Relaxed structures: Im-3m Li(110) on Pm-3m HfIr3(110)

8 cells of Li(110) on 3 of HfIr3(110), with [001] along [1-11]; the film is strained by −2.1% and −2.1% in the plane and +1.4% along its normal. The learned potential PET-MAD placed the film on the substrate, for up to three pairs of terminations. DFT then relaxed up to 6 Å on each side of the interface, with the rest of the substrate held and the rest of the film rigid, and the same atoms of each slab alone.

The interface (Hf15Ir45Li40), relaxed in r2SCAN+rVV10:
100
Lattice="3.926 5.5522 0 -7.852 5.5522 0 0 0 38.4" pbc="T T F"
Hf -3.926 2.776 7.518
Hf 0 2.776 7.518
Ir -3.925 5.548 7.536
Ir 0.001 5.548 7.536
Hf -3.926 8.328 7.518
Ir -3.925 11.1 7.536
Ir -5.888 4.165 8.753
Ir -1.962 4.165 8.753
Ir 1.964 4.165 8.753
Ir -5.888 6.935 8.756
Ir -1.962 6.935 8.756
Ir 1.964 6.935 8.756
Ir -3.924 2.775 10.163
Ir 0.002 2.775 10.163
Hf -3.929 5.552 10.219
Hf -0.002 5.552 10.219
Hf 3.924 5.552 10.219
Ir -3.924 8.327 10.163
Ir -1.963 1.394 11.578
Ir -1.963 4.156 11.58
Ir 1.963 4.156 11.58
Ir -5.889 6.946 11.578
Ir -1.963 6.946 11.578
Ir -1.963 9.708 11.58
Ir 0 0 12.974
Hf -3.926 2.776 12.974
Hf 0 2.776 12.974
Ir -3.926 5.552 12.974
Ir 0 5.552 12.974
Hf -3.926 8.328 12.974
Ir -1.963 1.388 14.362
Ir -5.889 4.164 14.362
Ir -1.963 4.164 14.362
Ir 1.963 4.164 14.362
Ir -5.889 6.94 14.362
Ir -1.963 6.94 14.362
Hf 0 0 15.749
Ir -3.926 2.776 15.741
Hf -3.929 5.551 15.744
Hf 0.003 5.554 15.744
Ir 0.001 2.776 15.754
Ir -3.927 8.329 15.754
Ir -1.957 1.392 17.125
Ir -1.955 4.164 17.128
Ir 1.962 4.156 17.132
Ir -5.889 6.949 17.132
Ir -1.971 6.941 17.129
Ir -1.969 9.713 17.126
Ir 0 0 18.535
Hf -3.924 2.776 18.483
Hf 0.021 2.778 18.538
Ir 0.002 5.544 18.507
Ir -3.929 5.561 18.507
Hf -3.949 8.326 18.535
Ir -1.971 1.396 19.87
Ir -1.986 4.168 19.869
Ir 1.985 4.211 19.877
Ir -5.911 6.891 19.878
Ir -1.939 6.945 19.872
Ir -1.956 9.703 19.872
Li 0.087 5.5 20.942
Li -4.011 5.602 20.941
Li 3.921 5.555 21.048
Li -3.92 2.778 21.328
Li -0.482 2.839 21.462
Li -3.477 8.266 21.45
Li 1.948 2.776 21.986
Li -1.962 5.558 22.15
Li -5.829 4.801 22.599
Li 1.889 6.316 22.622
Li -2.597 3.524 23.839
Li -1.359 7.611 23.821
Li 0.576 1.467 24.043
Li 0.177 4.498 23.966
Li -4.123 6.6 23.965
Li -4.515 9.63 24.037
Li -0.978 2.759 26.368
Li -4.904 5.535 26.368
Li -1.959 5.535 26.368
Li 0.985 5.535 26.368
Li -5.885 8.311 26.368
Li -2.941 8.311 26.368
Li 0.004 8.311 26.368
Li -3.922 11.087 26.368
Li -2.936 4.151 28.804
Li 0.009 4.151 28.804
Li -6.862 6.927 28.804
Li -3.917 6.927 28.804
Li -0.973 6.927 28.804
Li 1.972 6.927 28.804
Li -4.899 9.704 28.804
Li -1.954 9.704 28.804
Li -0.987 2.778 31.186
Li 1.958 2.778 31.186
Li -4.913 5.554 31.186
Li -1.968 5.554 31.186
Li 0.976 5.554 31.186
Li 3.921 5.554 31.186
Li -2.95 8.33 31.186
Li -0.005 8.33 31.186

The strained slab of Im-3m Li(110) alone (Li40), relaxed in r2SCAN+rVV10:
40
Lattice="3.926 5.5522 0 -7.852 5.5522 0 0 0 23.04" pbc="T T F"
Li -3.897 2.763 6.704
Li -0.952 2.763 6.704
Li -7.823 5.539 6.704
Li -4.878 5.539 6.704
Li -1.934 5.539 6.704
Li 1.011 5.539 6.704
Li -5.86 8.315 6.704
Li -2.915 8.315 6.704
Li -1.921 1.361 9.085
Li -5.847 4.138 9.085
Li -2.902 4.138 9.085
Li 0.042 4.138 9.085
Li -6.828 6.914 9.085
Li -3.884 6.914 9.085
Li -0.939 6.914 9.085
Li -4.865 9.69 9.085
Li -0.942 2.743 11.517
Li -4.868 5.519 11.517
Li -1.924 5.519 11.517
Li 1.021 5.519 11.517
Li -5.85 8.295 11.517
Li -2.905 8.295 11.517
Li 0.039 8.295 11.517
Li -3.887 11.071 11.517
Li -1.919 1.359 13.954
Li -5.845 4.135 13.954
Li -2.9 4.135 13.954
Li 0.044 4.135 13.954
Li -6.826 6.911 13.954
Li -3.882 6.911 13.954
Li -0.937 6.911 13.954
Li -4.863 9.687 13.954
Li -3.896 2.762 16.336
Li -0.951 2.762 16.336
Li -7.822 5.538 16.336
Li -4.877 5.538 16.336
Li -1.933 5.538 16.336
Li 1.012 5.538 16.336
Li -5.859 8.314 16.336
Li -2.914 8.314 16.336

The interface (Hf15Ir45Li40), relaxed in r2SCAN+rVV10:
100
Lattice="3.926 5.5522 0 -7.852 5.5522 0 0 0 38.4" pbc="T T F"
Ir -1.963 1.401 7.378
Ir -1.96 4.157 7.377
Ir 1.966 4.157 7.377
Ir -5.889 6.953 7.378
Ir -1.963 6.953 7.378
Ir -1.96 9.709 7.377
Hf 0 0.004 8.636
Ir -3.923 2.779 8.577
Ir 0.003 2.779 8.577
Hf -3.926 5.556 8.636
Hf 0 5.557 8.636
Ir -3.923 8.332 8.577
Ir -5.89 4.173 10.024
Ir -1.964 4.173 10.024
Ir 1.962 4.173 10.024
Ir -5.888 6.932 10.023
Ir -1.962 6.932 10.023
Ir 1.964 6.932 10.023
Hf -3.928 2.778 11.405
Hf -0.002 2.778 11.405
Ir -7.85 5.553 11.415
Ir -3.924 5.553 11.415
Ir 0.002 5.553 11.415
Hf -3.928 8.33 11.405
Ir -1.963 1.388 12.797
Ir -5.889 4.164 12.797
Ir -1.963 4.164 12.797
Ir 1.963 4.164 12.797
Ir -5.889 6.94 12.797
Ir -1.963 6.94 12.797
Hf 0 0 14.185
Ir -3.926 2.776 14.185
Ir 0 2.776 14.185
Hf -3.926 5.552 14.185
Hf 0 5.552 14.185
Ir -3.926 8.328 14.185
Ir -1.961 1.388 15.565
Ir -1.962 4.165 15.566
Ir 1.961 4.165 15.566
Ir -5.89 6.94 15.566
Ir -1.961 6.941 15.563
Ir -1.965 9.716 15.564
Hf -3.922 2.776 16.923
Hf 0 2.777 16.935
Hf -3.931 8.329 16.924
Ir -3.926 5.552 16.957
Ir 0.002 5.554 16.965
Ir 3.924 5.552 16.966
Ir -1.962 1.399 18.421
Ir -1.952 4.144 18.421
Ir 1.963 4.154 18.423
Ir -5.9 6.96 18.42
Ir -1.966 6.958 18.408
Ir -1.961 9.7 18.409
Hf -7.842 5.547 19.607
Hf -3.926 5.553 19.571
Hf -0.01 5.558 19.603
Ir 0.001 2.777 19.722
Ir -3.927 8.337 19.686
Ir 0 8.321 19.682
Li -1.91 1.518 21.112
Li 1.899 4.047 21.132
Li -2.046 7.056 21.116
Li -1.876 9.603 21.119
Li -1.994 4.031 21.158
Li -5.854 7.08 21.155
Li -0.03 8.114 22.148
Li -3.891 8.542 22.157
Li -0.005 2.754 22.433
Li -3.898 5.574 23.333
Li -0.777 5.516 23.559
Li -6.968 5.572 23.59
Li 2.02 5.603 23.704
Li -2.378 2.862 24.198
Li -5.505 8.319 24.196
Li -1.944 8.321 24.173
Li -0.966 1.412 26.412
Li -4.892 4.188 26.412
Li -1.947 4.188 26.412
Li 0.997 4.188 26.412
Li -5.873 6.964 26.412
Li -2.929 6.964 26.412
Li 0.016 6.964 26.412
Li -3.91 9.74 26.412
Li -2.924 2.804 28.849
Li 0.021 2.805 28.849
Li -6.85 5.581 28.849
Li -3.905 5.581 28.849
Li -0.961 5.581 28.849
Li 1.984 5.581 28.849
Li -4.887 8.357 28.849
Li -1.942 8.357 28.849
Li -0.975 1.431 31.231
Li -4.901 4.207 31.231
Li -1.956 4.207 31.231
Li 0.988 4.207 31.231
Li -5.882 6.983 31.231
Li -2.938 6.983 31.231
Li 0.007 6.983 31.231
Li -3.919 9.759 31.231
